Relaxed structures: CuAu(101) on TaN(10−10) (tungsten carbide structure)

The metal film is strained to fit the substrate, and the learned potential PET-MAD placed it. DFT then relaxed the substrate's upper half and the film's two nearest planes, with the rest of the film rigid.

The strained film alone (24 Au and 24 Cu atoms), relaxed in r2SCAN+rVV10:
48
Lattice="-2.9298 -8.6401 0 8.7895 -2.88 0 0 0 28.2536" pbc="T T F"
Cu 4.868 -10.851 16.246
Cu 0.462 -9.442 16.249
Au 3.06 -8.682 16.208
Au -1.316 -7.251 16.199
Au 4.057 -5.809 16.206
Cu 6.817 -5.088 16.248
Au -0.367 -4.367 16.212
Au 5.037 -2.925 16.199
Au 0.635 -1.497 16.203
Cu 5.825 -8.033 16.259
Cu 1.442 -6.535 16.263
Cu 2.44 -3.653 16.264
Cu 2.22 -10.004 18.302
Au 4.897 -9.277 18.323
Cu -2.181 -8.559 18.298
Au 0.501 -7.84 18.324
Cu 3.198 -7.12 18.302
Au 5.888 -6.401 18.317
Cu -1.194 -5.689 18.3
Au 1.498 -4.954 18.324
Cu 4.175 -4.237 18.3
Au 6.853 -3.513 18.323
Cu -0.22 -2.8 18.303
Au 2.459 -2.081 18.319
Cu 4.045 -10.595 20.408
Cu -0.349 -9.155 20.408
Au 2.336 -8.434 20.408
Cu 5.022 -7.715 20.408
Au -2.058 -6.994 20.408
Cu 0.627 -6.275 20.408
Au 3.313 -5.555 20.408
Cu 5.999 -4.835 20.408
Au -1.082 -4.115 20.408
Cu 1.604 -3.395 20.408
Au 4.289 -2.674 20.408
Au -0.105 -1.234 20.408
Cu 5.774 -11.161 22.624
Cu 1.38 -9.721 22.624
Au 4.065 -9.001 22.624
Cu 6.751 -8.281 22.624
Au -0.329 -7.561 22.624
Cu 2.356 -6.841 22.624
Au 5.042 -6.121 22.624
Cu 7.728 -5.401 22.624
Au 0.647 -4.681 22.624
Cu 3.333 -3.961 22.624
Au 6.019 -3.241 22.624
Au 1.624 -1.801 22.624

The substrate's slab alone (40 N and 40 Ta atoms), relaxed in r2SCAN+rVV10:
80
Lattice="-2.9298 -8.6401 0 8.7895 -2.88 0 0 0 28.2536" pbc="T T F"
N -0.025 -8.658 5.5
N 2.905 -8.658 5.5
N 5.835 -8.658 5.5
N -0.025 -5.778 5.5
N 2.905 -5.778 5.5
N 5.835 -5.778 5.5
N -0.025 -2.898 5.5
N 2.905 -2.898 5.5
N 5.835 -2.898 5.5
N 8.764 -2.898 5.5
Ta 4.371 -10.097 5.958
Ta -1.488 -7.217 5.958
Ta 1.441 -7.217 5.958
Ta 4.371 -7.217 5.958
Ta 7.301 -7.217 5.958
Ta 1.441 -4.337 5.958
Ta 4.371 -4.337 5.958
Ta 7.301 -4.337 5.958
Ta 1.441 -1.457 5.958
Ta 4.371 -1.457 5.958
Ta 0 -8.641 8.303
Ta 2.93 -8.641 8.303
Ta 5.86 -8.641 8.303
Ta 0 -5.761 8.303
Ta 2.93 -5.761 8.303
Ta 5.86 -5.761 8.303
Ta 0 -2.881 8.303
Ta 2.93 -2.881 8.303
Ta 5.86 -2.881 8.303
Ta 0 -0.001 8.303
N 4.395 -10.08 9.175
N -1.465 -7.2 9.175
N 1.465 -7.2 9.175
N 4.395 -7.2 9.175
N -1.465 -4.32 9.175
N 1.465 -4.32 9.175
N 4.395 -4.32 9.175
N 7.325 -4.32 9.175
N 1.465 -1.44 9.175
N 4.395 -1.44 9.175
Ta -1.465 -8.64 10.866
Ta 1.465 -8.64 10.866
Ta 4.395 -8.64 10.866
Ta -1.465 -5.76 10.866
Ta 1.465 -5.76 10.866
Ta 4.395 -5.76 10.866
Ta 7.325 -5.76 10.866
Ta 1.465 -2.88 10.866
Ta 4.395 -2.88 10.866
Ta 7.325 -2.88 10.866
N 2.93 -10.08 11.704
N 5.86 -10.08 11.704
N 0 -7.2 11.704
N 2.93 -7.2 11.704
N 5.86 -7.2 11.704
N 0 -4.32 11.704
N 2.93 -4.32 11.704
N 5.86 -4.32 11.704
N 0 -1.44 11.704
N 2.93 -1.44 11.704
Ta 0 -8.641 13.458
Ta 2.93 -8.641 13.458
Ta 5.86 -8.641 13.458
Ta 0 -5.761 13.458
Ta 2.93 -5.761 13.458
Ta 5.86 -5.761 13.458
Ta 0 -2.881 13.458
Ta 2.93 -2.881 13.458
Ta 5.86 -2.881 13.458
Ta 0 -0.001 13.458
N 4.395 -10.081 14.061
N -1.465 -7.201 14.061
N 1.465 -7.201 14.061
N 4.395 -7.201 14.061
N -1.465 -4.321 14.061
N 1.465 -4.321 14.061
N 4.395 -4.321 14.061
N 7.325 -4.321 14.061
N 1.465 -1.44 14.061
N 4.395 -1.44 14.061

The strained film alone (24 Au and 24 Cu atoms), relaxed in r2SCAN+rVV10:
48
Lattice="-2.9298 -8.6401 0 8.7895 -2.88 0 0 0 28.2536" pbc="T T F"
Au 2.521 -8.88 16.564
Cu 5.287 -8.179 16.609
Au -1.873 -7.44 16.564
Cu 0.893 -6.739 16.609
Au 3.498 -6 16.564
Cu 6.264 -5.299 16.609
Au -0.897 -4.56 16.564
Cu 1.869 -3.859 16.609
Au 4.475 -3.12 16.564
Cu 7.241 -2.419 16.609
Au 0.08 -1.68 16.564
Cu 2.846 -0.979 16.609
Au 4.354 -9.47 18.682
Au -0.041 -8.03 18.682
Cu 2.645 -7.312 18.658
Au 5.331 -6.59 18.682
Cu -1.75 -5.872 18.658
Au 0.936 -5.15 18.682
Cu 3.621 -4.432 18.658
Au 6.307 -3.71 18.682
Cu -0.774 -2.992 18.658
Au 1.912 -2.27 18.682
Cu 4.598 -1.552 18.658
Cu 0.203 -0.112 18.658
Au 6.225 -10.078 20.767
Au 1.83 -8.638 20.767
Cu 4.516 -7.918 20.767
Au 7.202 -7.198 20.767
Cu 0.121 -6.478 20.767
Au 2.807 -5.758 20.767
Cu 5.493 -5.038 20.767
Au 8.178 -4.318 20.767
Cu 1.098 -3.598 20.767
Au 3.783 -2.878 20.767
Cu 6.469 -2.158 20.767
Cu 2.074 -0.718 20.767
Au 3.559 -9.204 22.983
Cu 6.245 -8.484 22.983
Au -0.835 -7.764 22.983
Cu 1.85 -7.044 22.983
Au 4.536 -6.324 22.983
Cu 7.222 -5.604 22.983
Au 0.141 -4.884 22.983
Cu 2.827 -4.164 22.983
Au 5.513 -3.444 22.983
Cu 8.198 -2.724 22.983
Au 1.118 -2.004 22.983
Cu 3.803 -1.284 22.983
